Relaxed point defects in BiSbTeS2 (Pnma)

Each is one defect in a periodic cell, named by the atoms that it adds and removes. Nearby atoms may have rearranged, and its site needn't be the most stable one. Unless it was free, the lattice is the bulk crystal's, which may come from another functional.

One interstitial Bi atom (Bi13S24Sb12Te12, charge +3), loosely relaxed in r2SCAN+rVV10:
61
Lattice="0 0 11.5808 11.6608 0 0 0 12.2183 0" pbc="T T T"
S 4.539 7.165 0.387
S 4.534 11.096 0.407
Sb 9.761 3.117 0.625
Sb 9.783 11.201 0.632
Sb 9.8 7.218 0.652
S 4.337 2.986 1.018
Te 0.843 11.207 1.439
Te 0.803 3.077 1.51
Te 0.859 7.163 1.451
Bi 5.72 9.132 1.693
Bi 5.836 0.858 1.82
Bi 5.798 5.197 1.821
S 9.204 0.985 2.253
S 9.227 5.164 2.266
S 9.352 9.178 2.3
S 3.41 0.355 3.119
S 3.366 5.685 3.132
S 3.451 9.144 3.404
Bi 3.491 3.011 3.623
Bi 11.379 1.064 3.833
Bi 11.424 5.108 3.85
Bi 11.566 9.201 4.029
Te 6.396 3.027 4.21
Te 6.735 7.175 4.268
Te 6.758 11.094 4.286
Sb 3.993 7.212 5.006
Sb 4.009 11.066 5.009
S 10.096 3.12 5.088
S 10.265 7.216 5.14
S 10.258 11.216 5.143
S 1.369 1.088 6.302
S 1.372 4.983 6.331
Sb 7.685 0.954 6.382
Sb 7.69 5.071 6.366
S 1.445 9.154 6.413
Sb 7.808 9.133 6.515
Sb 3.368 3.04 6.824
Te 5.052 0.819 7.5
Bi 11.566 3.06 7.549
Te 5.06 5.253 7.489
Te 5.149 9.13 7.537
Bi 0.124 7.147 7.595
Bi 0.141 11.215 7.6
S 8.466 6.976 8.001
S 8.44 11.276 8.019
S 8.25 3.037 8.062
S 2.359 3.053 9.059
S 2.407 7.146 9.188
S 2.417 11.217 9.19
Bi 6.193 3.038 9.679
Bi 6.296 7.149 9.788
Bi 6.249 11.14 9.794
Te 10.855 9.182 9.934
Te 10.84 1.034 10.015
Te 10.845 5.095 10.016
Sb 1.906 9.183 10.775
Sb 1.851 0.839 10.913
Sb 1.854 5.319 10.917
S 7.347 1.109 11.036
S 7.527 9.172 11.029
S 7.359 4.968 11.066

One interstitial Bi atom (Bi13S24Sb12Te12, charge +4, atomic moments summing to 0.6 μB), relaxed in r2SCAN+rVV10:
61
Lattice="0 0 11.5808 11.6608 0 0 0 12.2183 0" pbc="T T T"
S 4.59 2.873 0.534
S 4.429 7.033 0.622
Sb 9.846 7.312 0.689
S 4.47 11.123 0.653
Sb 9.875 11.248 0.665
Te 11.511 3.257 0.843
Sb 8.769 3.171 1.231
Te 0.893 7.171 1.54
Te 0.9 11.35 1.551
Bi 5.695 9.079 1.836
Bi 5.841 0.805 1.938
Bi 5.694 5.117 1.93
Bi 2.581 2.822 2.09
S 9.333 9.265 2.299
S 9.085 0.956 2.51
S 9.056 5.288 2.546
S 3.418 4.872 3.455
S 3.438 9.134 3.5
S 3.609 0.948 3.579
Bi 11.625 9.224 3.94
Bi 11.436 5.14 3.971
Bi 11.372 1.086 4.065
Te 6.619 7.037 4.207
Te 6.693 11.089 4.263
Te 6.686 2.972 4.38
S 10.281 7.215 5.15
S 10.168 3.167 5.231
Sb 3.992 7.267 5.227
Sb 4.035 10.962 5.233
S 10.255 11.263 5.211
Sb 4.087 2.972 5.492
S 1.454 1.055 6.296
S 1.458 5.135 6.281
S 1.543 9.102 6.313
Sb 7.739 0.886 6.426
Sb 7.735 5.028 6.405
Sb 7.792 9.046 6.601
Te 4.983 9.067 7.32
Te 5.06 0.876 7.403
Te 5.045 5.112 7.374
Bi 0.259 7.158 7.505
Bi 0.197 3.125 7.57
Bi 0.247 11.299 7.589
S 8.326 3.018 8.045
S 8.262 11.027 8.13
S 8.295 7.1 8.156
S 2.475 3.117 9.093
S 2.486 7.215 9.221
S 2.494 11.3 9.246
Bi 6.192 3.024 9.566
Te 10.756 1 9.746
Bi 6.098 7.081 9.869
Bi 6.086 11.157 9.882
Te 10.839 5.167 9.961
Te 10.867 9.213 10.105
Sb 1.784 1.128 10.589
Sb 1.912 5.315 10.686
S 7.318 0.967 10.976
S 7.322 5.077 11.007
Sb 1.877 9.335 11.028
S 7.335 9.118 11.058

One interstitial Bi atom (Bi13S24Sb12Te12, charge +2, atomic moments summing to 0.6 μB), loosely relaxed in r2SCAN+rVV10:
61
Lattice="0 0 11.5808 11.6608 0 0 0 12.2183 0" pbc="T T T"
S 4.525 7.181 0.38
S 4.533 11.071 0.382
S 4.449 2.986 0.644
Sb 9.796 3.099 0.649
Sb 9.781 7.195 0.706
Sb 9.786 11.185 0.667
Te 0.847 3.08 1.525
Te 0.836 7.181 1.484
Te 0.831 11.207 1.483
Bi 5.784 0.908 1.715
Bi 5.741 5.153 1.717
Bi 5.761 9.131 1.692
S 9.232 0.998 2.272
S 9.262 5.157 2.299
S 9.313 9.178 2.342
S 3.383 0.393 3.099
S 3.336 5.656 3.15
S 3.479 9.141 3.373
Bi 3.535 3.02 3.789
Bi 11.408 1.064 3.858
Bi 11.467 5.132 3.883
Bi 11.561 9.21 4.017
Te 6.438 3.023 4.108
Te 6.746 7.136 4.224
Te 6.766 11.13 4.237
Sb 4.016 7.204 4.984
Sb 4.024 11.083 4.952
S 10.115 3.137 5.082
S 10.282 7.206 5.164
S 10.278 11.239 5.16
Sb 7.717 0.985 6.417
S 1.336 1.125 6.373
S 1.352 4.954 6.407
Sb 7.716 5.021 6.4
Sb 7.778 9.119 6.433
S 1.461 9.161 6.414
Sb 3.269 3.004 6.818
Te 5.064 5.201 7.444
Te 5.064 0.84 7.483
Te 5.139 9.138 7.482
Bi 11.463 3.068 7.628
Bi 0.163 7.165 7.628
Bi 0.157 11.188 7.651
S 8.439 6.971 7.982
S 8.439 11.278 7.995
S 8.28 3.03 8.079
S 2.224 3.072 9.243
S 2.423 7.143 9.207
S 2.419 11.237 9.203
Bi 6.26 7.137 9.734
Bi 6.112 3.028 9.779
Bi 6.248 11.125 9.753
Te 10.861 9.178 9.951
Te 10.827 1.01 10.06
Te 10.828 5.135 10.052
Sb 1.911 9.195 10.807
Sb 1.861 0.934 10.915
Sb 1.857 5.254 10.925
S 7.398 1.074 10.993
S 7.383 5.014 11.027
S 7.524 9.15 10.977

One interstitial Sb atom (Bi12S24Sb13Te12, charge +5), loosely relaxed in r2SCAN+rVV10:
61
Lattice="0 0 11.5808 11.6608 0 0 0 12.2183 0" pbc="T T T"
S 4.471 2.798 0.642
Sb 9.777 7.093 0.612
S 4.48 11.385 0.618
Sb 9.783 3.058 0.704
S 4.369 7.129 0.668
Sb 9.792 11.116 0.67
Sb 2.756 0.984 1.199
Te 0.868 7.122 1.431
Te 0.851 3.186 1.635
Te 0.828 11.04 1.671
Bi 5.576 5.12 1.939
Bi 5.602 9.145 1.947
Bi 6.191 1.023 1.986
S 9.21 1.015 2.3
S 9.288 5.085 2.296
S 9.285 9.113 2.28
S 3.558 0.993 3.511
S 3.348 5.104 3.522
S 3.364 9.206 3.5
Bi 11.429 1.01 4.021
Bi 11.449 5.137 4.037
Te 6.642 7.127 4.104
Bi 11.431 9.094 4.052
Te 6.693 3.103 4.278
Te 6.722 11.15 4.304
Sb 3.958 7.161 5.067
S 10.181 3.126 5.178
Sb 4.034 11.045 5.23
S 10.177 11.172 5.158
Sb 4.024 3.263 5.264
S 10.14 7.127 5.255
S 1.37 0.977 6.28
Sb 7.688 1.033 6.427
S 1.427 5.08 6.4
S 1.419 9.114 6.385
Sb 7.738 5.142 6.613
Sb 7.732 9.131 6.608
Te 5.043 1.041 7.356
Te 4.983 5.184 7.351
Te 4.991 9.123 7.364
Bi 0.106 3.078 7.481
Bi 0.111 11.155 7.483
Bi 0.13 7.113 7.631
S 8.274 3.125 8.129
S 8.305 11.149 8.111
S 8.253 7.117 8.228
S 2.517 3.02 9.02
S 2.506 11.213 9.03
S 2.421 7.139 9.24
Bi 6.079 3.055 9.704
Bi 6.114 11.271 9.71
Te 10.664 0.998 9.975
Te 10.849 5.04 10.005
Bi 6.03 7.157 9.954
Te 10.833 9.182 10.021
Sb 1.745 1.015 10.082
S 7.41 1.082 10.935
Sb 1.858 5.202 10.88
Sb 1.859 9.057 10.877
S 7.22 5.106 11.098
S 7.237 9.238 11.077

One interstitial Sb atom (Bi12S24Sb13Te12, charge +3), loosely relaxed in r2SCAN+rVV10:
61
Lattice="0 0 11.5808 11.6608 0 0 0 12.2183 0" pbc="T T T"
Sb 9.728 3.095 0.57
Sb 9.787 7.117 0.61
Sb 9.723 11.143 0.563
S 4.55 2.901 0.724
S 4.395 7.103 0.67
S 4.578 11.291 0.725
Sb 2.826 0.967 1.384
Te 0.885 7.107 1.418
Te 0.753 3.126 1.567
Te 0.74 11.081 1.576
Bi 5.641 5.111 1.932
Bi 6.228 1.016 2.013
Bi 5.659 9.108 1.962
S 9.179 1 2.216
S 9.238 9.108 2.246
S 9.24 5.096 2.256
S 3.396 5.093 3.52
S 3.407 9.177 3.511
S 3.786 1.022 3.704
Bi 11.337 0.995 3.971
Bi 11.415 5.096 3.953
Bi 11.407 9.106 3.953
Te 6.671 7.117 4.244
Te 6.727 3.136 4.358
Te 6.729 11.123 4.37
Sb 3.959 7.142 5.101
S 10.131 11.14 5.127
S 10.135 3.122 5.15
S 10.131 7.118 5.2
Sb 4.025 3.237 5.287
Sb 4.027 11.057 5.276
S 1.337 0.954 6.24
S 1.405 5.061 6.349
S 1.399 9.094 6.337
Sb 7.667 1.045 6.486
Sb 7.728 5.158 6.619
Sb 7.712 9.118 6.614
Te 5.007 1.022 7.412
Te 4.992 5.159 7.427
Te 4.991 9.113 7.43
Bi 0.103 3.051 7.47
Bi 0.124 7.102 7.547
Bi 0.095 11.145 7.469
S 8.259 11.14 8.15
S 8.238 3.118 8.161
S 8.285 7.117 8.261
S 2.395 2.963 9.037
S 2.395 11.229 9.022
S 2.385 7.108 9.235
Bi 6.077 11.23 9.747
Bi 6.042 3.061 9.755
Te 10.552 0.996 9.852
Bi 6.046 7.147 9.924
Te 10.826 5.042 9.973
Te 10.822 9.161 9.991
Sb 1.639 0.98 10.296
Sb 1.848 9.072 10.849
S 7.362 1.063 10.947
Sb 1.842 5.116 10.852
S 7.253 5.095 11.081
S 7.263 9.214 11.077

One interstitial Sb atom (Bi12S24Sb13Te12, charge +4, atomic moments summing to 0.7 μB), loosely relaxed in r2SCAN+rVV10:
61
Lattice="0 0 11.5808 11.6608 0 0 0 12.2183 0" pbc="T T T"
Sb 9.751 3.068 0.642
Sb 9.778 7.102 0.612
Sb 9.752 11.129 0.62
S 4.5 2.848 0.686
S 4.383 7.11 0.669
S 4.518 11.335 0.677
Sb 2.776 0.977 1.293
Te 0.871 7.109 1.424
Te 0.794 3.169 1.613
Te 0.773 11.042 1.636
Bi 5.602 5.111 1.943
Bi 6.192 1.015 2.001
Bi 5.624 9.125 1.961
S 9.189 1 2.261
S 9.262 5.086 2.274
S 9.261 9.102 2.263
S 3.366 5.093 3.521
S 3.38 9.182 3.509
S 3.678 1.008 3.618
Bi 11.374 0.995 3.996
Bi 11.423 5.112 4.007
Bi 11.412 9.088 4.01
Te 6.645 7.118 4.177
Te 6.701 3.113 4.322
Te 6.713 11.133 4.336
Sb 3.947 7.141 5.084
S 10.149 11.147 5.145
S 10.151 3.118 5.167
S 10.125 7.116 5.238
Sb 4.019 3.241 5.285
Sb 4.022 11.044 5.263
S 1.351 0.959 6.255
S 1.408 5.07 6.378
S 1.404 9.095 6.365
Sb 7.671 1.035 6.454
Sb 7.728 5.143 6.62
Sb 7.714 9.126 6.614
Te 5.018 1.026 7.378
Te 4.988 5.173 7.393
Te 4.988 9.106 7.401
Bi 0.104 3.059 7.48
Bi 0.104 11.146 7.478
Bi 0.114 7.105 7.595
S 8.247 3.108 8.146
S 8.273 11.145 8.133
S 8.266 7.115 8.245
S 2.461 2.991 9.012
S 2.455 11.209 9.015
S 2.405 7.118 9.235
Bi 6.05 3.054 9.731
Bi 6.084 11.24 9.73
Te 10.607 0.992 9.913
Bi 6.036 7.144 9.939
Te 10.837 5.031 9.993
Te 10.829 9.172 10.011
Sb 1.699 0.993 10.161
S 7.366 1.066 10.947
Sb 1.851 5.162 10.861
Sb 1.854 9.052 10.866
S 7.231 5.09 11.089
S 7.245 9.224 11.079

S in place of one Bi atom (Bi11S25Sb12Te12, charge +1), relaxed in r2SCAN+rVV10:
60
Lattice="0 0 11.5808 11.6608 0 0 0 12.2183 0" pbc="T T T"
S 4.368 2.632 0.695
Sb 9.789 3.052 0.692
S 4.458 7.108 0.69
Sb 9.816 7.141 0.678
Sb 9.792 11.226 0.684
S 4.353 11.529 0.691
Te 0.822 3.062 1.548
Te 0.849 7.131 1.555
Te 0.817 11.212 1.558
S 4.898 0.975 1.822
Bi 5.678 5.07 1.918
Bi 5.675 9.171 1.927
S 9.223 1.028 2.329
S 9.239 5.087 2.32
S 9.242 9.17 2.311
S 3.453 0.978 3.343
S 3.412 5.045 3.458
S 3.408 9.216 3.453
Bi 11.404 1.035 3.919
Bi 11.436 5.099 3.973
Bi 11.442 9.181 3.971
Te 6.659 7.115 4.053
Te 6.709 3.006 4.242
Te 6.722 11.24 4.246
Sb 3.967 7.137 5.064
S 10.228 3.093 5.246
Sb 4.052 3.196 5.172
S 10.21 7.162 5.212
Sb 4.055 11.077 5.156
S 10.231 11.23 5.233
S 1.527 0.989 6.323
Sb 7.668 1.03 6.41
S 1.472 5.091 6.37
S 1.476 9.115 6.362
Sb 7.707 5.048 6.472
Sb 7.71 9.208 6.454
Te 4.967 5.127 7.261
Te 4.98 9.12 7.256
Te 5.007 1.014 7.369
Bi 0.303 3.029 7.601
Bi 0.2 7.127 7.608
Bi 0.303 11.219 7.595
S 8.238 3.124 8.098
S 8.216 7.11 8.135
S 8.252 11.124 8.087
S 2.482 3.063 9.285
S 2.422 7.142 9.277
S 2.48 11.198 9.281
Bi 6.11 2.975 9.732
Bi 6.132 11.292 9.72
Bi 6.071 7.14 9.826
Te 10.783 1.022 9.977
Te 10.837 5.083 10.019
Te 10.837 9.177 10.033
Sb 1.815 1.025 10.878
S 7.351 1.027 10.925
Sb 1.865 5.117 10.895
Sb 1.87 9.158 10.9
S 7.223 5.086 11.047
S 7.229 9.202 11.035

S in place of one Sb atom (Bi12S25Sb11Te12, charge +1), loosely relaxed in r2SCAN+rVV10:
60
Lattice="0 0 11.5808 11.6608 0 0 0 12.2183 0" pbc="T T T"
S 4.383 3.045 0.546
S 4.394 11.189 0.548
S 4.388 7.123 0.57
Sb 9.823 7.147 0.678
Sb 9.815 3.113 0.762
Sb 9.809 11.207 0.763
Te 0.871 3.015 1.525
Te 0.908 7.128 1.481
Te 0.895 11.255 1.457
Bi 5.592 5.071 1.802
Bi 5.604 9.189 1.798
Bi 5.565 1.018 1.853
S 9.259 1.01 2.36
S 9.325 5.168 2.36
S 9.331 9.161 2.366
S 3.387 1.037 3.481
S 3.402 5.117 3.493
S 3.397 9.177 3.484
Bi 11.517 1.014 3.921
Bi 11.561 9.15 3.945
Bi 11.556 5.056 3.993
Te 6.68 3.072 4.217
Te 6.69 7.139 4.25
Te 6.669 11.21 4.217
Sb 3.99 3.067 5.118
S 10.229 3.103 5.12
Sb 3.993 7.134 5.116
Sb 3.984 11.193 5.115
S 10.212 11.215 5.112
S 10.319 7.183 5.192
S 1.363 0.975 6.373
Sb 7.679 1.031 6.475
S 1.438 4.987 6.455
Sb 7.683 5.125 6.476
S 1.432 9.235 6.482
Sb 7.675 9.15 6.468
Te 4.997 1.031 7.386
Te 4.991 5.101 7.385
Te 4.98 9.197 7.384
Bi 11.632 11.208 7.488
Bi 0.084 3.025 7.593
Bi 0.211 7.129 7.671
S 8.301 3.042 8.104
S 8.279 7.14 8.104
S 8.319 11.22 8.097
S 2.271 2.859 9.28
S 2.414 7.063 9.276
S 2.231 11.545 9.333
Bi 6.111 3.065 9.776
Bi 6.067 7.149 9.776
Bi 6.141 11.236 9.802
Te 10.794 5.078 10.04
Te 10.82 9.162 10.016
Te 10.695 1.014 10.077
S 1.529 0.764 10.547
Sb 1.837 4.855 10.868
S 7.37 1.068 11.02
S 7.301 5.146 11.021
Sb 1.814 8.943 10.952
S 7.324 9.188 11.029

Bi in place of one S atom (Bi13S23Sb12Te12, charge -1), loosely relaxed in r2SCAN+rVV10:
60
Lattice="0 0 11.5808 11.6608 0 0 0 12.2183 0" pbc="T T T"
S 4.371 3.075 0.58
S 4.413 7.102 0.596
S 4.375 11.136 0.6
Sb 9.749 3.158 0.678
Sb 9.836 7.128 0.695
Sb 9.758 11.08 0.675
Te 0.801 3.08 1.505
Te 0.875 7.131 1.507
Te 0.807 11.184 1.506
Bi 5.545 1.014 1.845
Bi 5.648 5.079 1.82
Bi 5.65 9.154 1.822
S 9.259 5.155 2.324
S 9.259 9.087 2.334
Bi 8.911 1.006 2.549
S 3.414 5.096 3.445
S 3.332 1.028 3.503
S 3.417 9.156 3.45
Bi 11.571 1.032 3.947
Bi 11.525 5.112 4.004
Bi 11.525 9.16 4.013
Te 6.683 7.129 4.232
Te 6.605 3.063 4.257
Te 6.605 11.185 4.258
Sb 3.893 3.062 5.126
Sb 3.975 7.115 5.078
Sb 3.896 11.171 5.132
S 10.27 3.125 5.202
S 10.263 7.167 5.234
S 10.285 11.209 5.222
S 1.521 5.002 6.331
S 1.529 9.191 6.334
S 1.486 0.992 6.444
Sb 7.661 1.026 6.495
Sb 7.688 5.102 6.497
Sb 7.689 9.179 6.495
Te 4.96 1.022 7.336
Te 4.986 5.101 7.34
Te 4.985 9.159 7.337
Bi 0.214 3.04 7.617
Bi 0.316 7.125 7.634
Bi 0.218 11.203 7.617
S 8.233 3.049 8.116
S 8.252 7.13 8.122
S 8.224 11.207 8.123
S 2.441 3.026 9.25
S 2.544 7.125 9.242
S 2.456 11.226 9.262
Bi 5.999 3.073 9.758
Bi 6.023 7.139 9.755
Bi 5.982 11.209 9.752
Te 10.893 5.15 9.88
Te 10.896 9.093 9.872
Te 10.793 1.018 9.984
Sb 1.881 5.079 10.837
Sb 1.816 1.019 10.872
Sb 1.883 9.183 10.855
S 7.197 1.044 10.971
S 7.277 5.11 10.976
S 7.264 9.207 10.972

Bi in place of one Te atom (Bi13S24Sb12Te11, charge -1), relaxed in r2SCAN+rVV10:
60
Lattice="0 0 11.5808 11.6608 0 0 0 12.2183 0" pbc="T T T"
Sb 9.828 11.296 0.544
Sb 9.832 2.993 0.579
S 4.407 3.05 0.614
S 4.414 7.093 0.623
S 4.397 11.136 0.622
Sb 9.759 7.131 0.825
Te 0.825 3.06 1.549
Te 0.815 11.198 1.536
Te 0.843 7.128 1.566
Bi 5.616 1.002 1.829
Bi 5.678 5.073 1.834
Bi 5.677 9.149 1.828
S 9.254 1.023 2.269
S 9.202 5.165 2.383
S 9.205 9.063 2.383
S 3.438 9.157 3.45
S 3.406 1.016 3.451
S 3.444 5.087 3.45
Bi 11.438 1.018 3.953
Bi 11.403 5.094 3.951
Bi 11.407 9.165 3.951
Te 6.695 3.041 4.237
Te 6.696 11.2 4.234
Te 6.674 7.116 4.27
Sb 3.988 3.051 5.079
Sb 3.955 7.119 5.095
Sb 3.99 11.182 5.074
S 10.214 3.069 5.211
S 10.211 11.243 5.223
S 10.217 7.163 5.278
S 1.474 5.079 6.333
S 1.47 9.097 6.342
S 1.47 0.987 6.362
Sb 7.691 1.019 6.522
Sb 7.674 5.114 6.494
Sb 7.668 9.145 6.494
Te 4.985 1.016 7.349
Te 4.971 5.084 7.344
Te 4.968 9.164 7.345
Bi 0.26 3.057 7.617
Bi 0.238 7.12 7.573
Bi 0.243 11.196 7.632
S 8.237 3.045 8.141
S 8.226 7.122 8.134
S 8.217 11.19 8.146
S 2.447 3.063 9.26
S 2.453 7.124 9.274
S 2.447 11.191 9.263
Bi 6.004 3.073 9.759
Bi 6.003 7.133 9.776
Bi 5.987 11.197 9.759
Bi 10.648 1.031 9.953
Te 10.828 5.083 10.002
Te 10.824 9.157 9.994
Sb 1.816 1.009 10.882
Sb 1.848 5.087 10.878
Sb 1.844 9.153 10.878
S 7.226 1.038 10.984
S 7.272 5.121 10.971
S 7.262 9.182 10.972

Sb in place of one S atom (Bi12S23Sb13Te12, charge -1), loosely relaxed in r2SCAN+rVV10:
60
Lattice="0 0 11.5808 11.6608 0 0 0 12.2183 0" pbc="T T T"
S 4.391 3.055 0.59
S 4.406 7.1 0.594
S 4.395 11.155 0.608
Sb 9.75 3.126 0.678
Sb 9.831 7.129 0.689
Sb 9.764 11.123 0.672
Te 0.802 3.074 1.519
Te 0.867 7.132 1.518
Te 0.814 11.188 1.519
Bi 5.644 5.078 1.817
Bi 5.647 9.153 1.817
Bi 5.62 1.014 1.853
S 9.252 5.137 2.322
S 9.256 9.111 2.328
Sb 8.94 1.007 2.476
S 3.414 5.095 3.444
S 3.416 9.158 3.446
S 3.361 1.021 3.487
Bi 11.489 1.031 3.95
Bi 11.504 5.11 3.994
Bi 11.505 9.163 4
Te 6.683 7.128 4.231
Te 6.62 3.057 4.255
Te 6.623 11.192 4.257
Sb 3.908 3.048 5.108
Sb 3.977 7.117 5.078
Sb 3.911 11.184 5.111
S 10.252 3.13 5.222
S 10.248 7.167 5.222
S 10.266 11.2 5.24
S 1.505 5.022 6.339
S 1.514 9.173 6.344
S 1.48 0.993 6.434
Sb 7.669 1.029 6.488
Sb 7.684 5.102 6.498
Sb 7.69 9.175 6.498
Te 4.968 1.018 7.335
Te 4.981 5.101 7.346
Te 4.986 9.158 7.342
Bi 0.223 3.045 7.613
Bi 0.286 7.126 7.633
Bi 0.23 11.2 7.615
S 8.235 3.056 8.117
S 8.253 7.127 8.125
S 8.226 11.203 8.122
S 2.517 7.124 9.244
S 2.445 3.035 9.256
S 2.458 11.22 9.27
Bi 6.003 3.075 9.756
Bi 6.02 7.139 9.753
Bi 5.992 11.204 9.753
Te 10.882 5.141 9.905
Te 10.886 9.107 9.902
Te 10.802 1.018 9.987
Sb 1.874 5.079 10.846
Sb 1.825 1.019 10.881
Sb 1.876 9.177 10.862
S 7.219 1.045 10.952
S 7.275 5.115 10.975
S 7.267 9.2 10.973

Sb in place of one Te atom (Bi12S24Sb13Te11, charge -1), relaxed in r2SCAN+rVV10:
60
Lattice="0 0 11.5808 11.6608 0 0 0 12.2183 0" pbc="T T T"
Sb 9.852 2.948 0.497
Sb 9.854 11.319 0.484
S 4.416 3.048 0.617
S 4.415 7.094 0.632
S 4.412 11.141 0.619
Sb 9.748 7.128 0.835
Te 0.821 3.067 1.544
Te 0.823 11.185 1.538
Te 0.836 7.128 1.57
Bi 5.634 1.003 1.833
Bi 5.68 5.077 1.84
Bi 5.681 9.148 1.836
S 9.26 1.016 2.228
S 9.186 5.167 2.372
S 9.193 9.072 2.372
S 3.408 1.017 3.447
S 3.44 5.086 3.453
S 3.437 9.162 3.454
Bi 11.425 1.02 3.947
Bi 11.373 5.09 3.933
Bi 11.38 9.169 3.94
Te 6.694 3.043 4.243
Te 6.692 11.2 4.245
Te 6.671 7.124 4.277
Sb 3.984 3.045 5.08
Sb 3.958 7.117 5.092
Sb 3.983 11.186 5.078
S 10.19 3.059 5.201
S 10.186 11.248 5.206
S 10.214 7.161 5.279
S 1.457 5.047 6.34
S 1.443 0.989 6.363
S 1.453 9.132 6.351
Sb 7.683 1.025 6.529
Sb 7.675 5.112 6.503
Sb 7.671 9.157 6.503
Te 4.972 5.084 7.35
Te 4.968 9.169 7.349
Te 4.976 1.017 7.365
Bi 0.219 3.048 7.628
Bi 0.25 7.115 7.562
Bi 0.207 11.2 7.635
S 8.24 3.052 8.146
S 8.221 7.125 8.139
S 8.233 11.194 8.148
S 2.425 3.053 9.265
S 2.459 7.121 9.267
S 2.418 11.2 9.268
Bi 6.012 3.075 9.765
Bi 5.998 7.135 9.776
Bi 6.005 11.196 9.764
Sb 10.81 1.016 10.034
Te 10.827 5.094 9.988
Te 10.829 9.143 9.979
Sb 1.87 1.008 10.933
Sb 1.846 5.085 10.872
Sb 1.844 9.15 10.874
S 7.247 1.041 10.987
S 7.267 5.129 10.977
S 7.264 9.177 10.976

Te in place of one Sb atom (Bi24S48Sb23Te25, charge +1), relaxed in r2SCAN+rVV10:
120
Lattice="-11.6608 0 11.5808 11.6608 0 11.5808 0 12.2183 11.5808" pbc="T T T"
Bi -0.199 1.009 3.933
S -1.454 3.067 5.161
S 1.401 1.01 6.359
S 1.419 5.062 6.396
Sb -3.994 1.023 6.472
Te 4.979 1.013 7.337
Bi 0.138 3.051 7.567
Bi 0.18 7.121 7.634
S -3.403 3.046 8.105
S 2.362 2.992 9.25
S 2.403 7.128 9.243
Bi 6.032 3.049 9.756
Bi -5.617 3.053 9.752
Te -0.97 1.017 10.012
Te -0.866 5.078 10.022
Te -0.854 9.163 10.025
Te 1.698 0.986 10.833
Sb -9.81 1.012 10.869
Sb 1.826 5.1 10.881
Sb 1.85 9.165 10.866
S -4.37 1.014 10.982
S 7.27 1.018 10.993
S -4.4 5.093 10.994
S -7.274 3.044 12.153
S 4.367 3.042 12.15
S 4.374 7.118 12.155
Sb -1.897 3.072 12.317
Sb -1.86 7.124 12.263
Te 0.838 3.038 13.081
Te 0.84 7.108 13.109
Te 0.839 11.193 13.127
Bi -6.044 1.011 13.408
Bi 5.603 1.015 13.397
Bi -6.056 5.086 13.395
Bi 5.6 5.079 13.392
S -2.429 1.008 13.928
S 9.234 1.012 13.9
S -2.415 5.081 13.921
S -2.408 9.145 13.907
S -8.261 1.01 15.031
S 3.397 1.014 15.043
S -8.272 5.091 15.039
S 3.39 5.082 15.04
S 3.389 9.151 15.041
Bi -0.191 9.15 15.524
Bi -0.195 1.007 15.554
Bi -0.187 5.084 15.567
Te -5.007 3.058 15.804
Te 6.658 3.06 15.813
Te -5.004 7.133 15.805
Te 6.659 7.123 15.811
Te -5.003 11.196 15.81
Sb -7.698 3.042 16.664
Sb 3.964 3.044 16.671
Sb -7.696 7.119 16.663
Sb 3.965 7.113 16.666
S -1.453 11.184 16.741
Sb 3.967 11.187 16.666
S -1.442 3.043 16.767
S -1.435 7.109 16.764
S 1.428 1.009 17.962
S 1.427 5.087 17.968
S 1.42 9.179 17.984
Sb -3.992 1.022 18.057
Sb -3.998 5.09 18.069
Sb 7.671 5.104 18.061
Sb -3.989 9.159 18.061
Sb 7.663 9.175 18.072
Te 4.979 1.014 18.921
Te -6.695 5.083 18.921
Te 4.984 5.085 18.927
Te -6.68 9.156 18.922
Te 4.966 9.16 18.925
Bi 0.129 11.2 19.139
Bi 0.182 3.048 19.188
Bi 0.175 7.126 19.206
S -3.418 3.052 19.688
S -3.417 7.118 19.689
S 8.244 7.135 19.691
S -3.404 11.203 19.686
S 8.244 11.204 19.691
S 2.405 3.043 20.815
S 2.399 7.104 20.824
S -9.257 11.2 20.82
S 2.363 11.272 20.831
Bi -5.633 7.12 21.332
Bi 6.029 7.132 21.333
Bi -5.619 11.199 21.332
Bi 6.033 11.205 21.337
Te -0.853 1.014 21.611
Te -0.854 5.081 21.602
Te -0.865 9.16 21.603
Sb 1.848 5.062 22.448
Sb 1.821 9.103 22.473
S -4.396 5.086 22.574
S -4.401 9.155 22.574
S 7.265 9.166 22.575
S 4.374 7.129 23.736
S -7.274 11.198 23.733
S 4.367 11.212 23.732
Sb -1.861 7.117 23.839
Sb -1.863 3.05 23.857
Sb -1.901 11.17 23.897
Sb 9.8 11.193 23.857
Te 0.836 3.049 24.709
Te 0.844 7.133 24.68
Te 0.842 11.2 24.654
Bi -6.056 9.155 24.976
Bi 5.596 9.168 24.972
S -2.41 5.102 25.486
S -2.411 9.16 25.5
S 3.388 9.165 26.621
Bi -0.196 5.078 27.112
Bi -0.189 9.147 27.159
Te -5.003 11.193 27.387
S -1.436 7.14 28.35
Sb 3.967 11.189 28.252
S -1.441 11.197 28.354
S 1.425 9.149 29.552
Bi 0.182 11.201 30.775
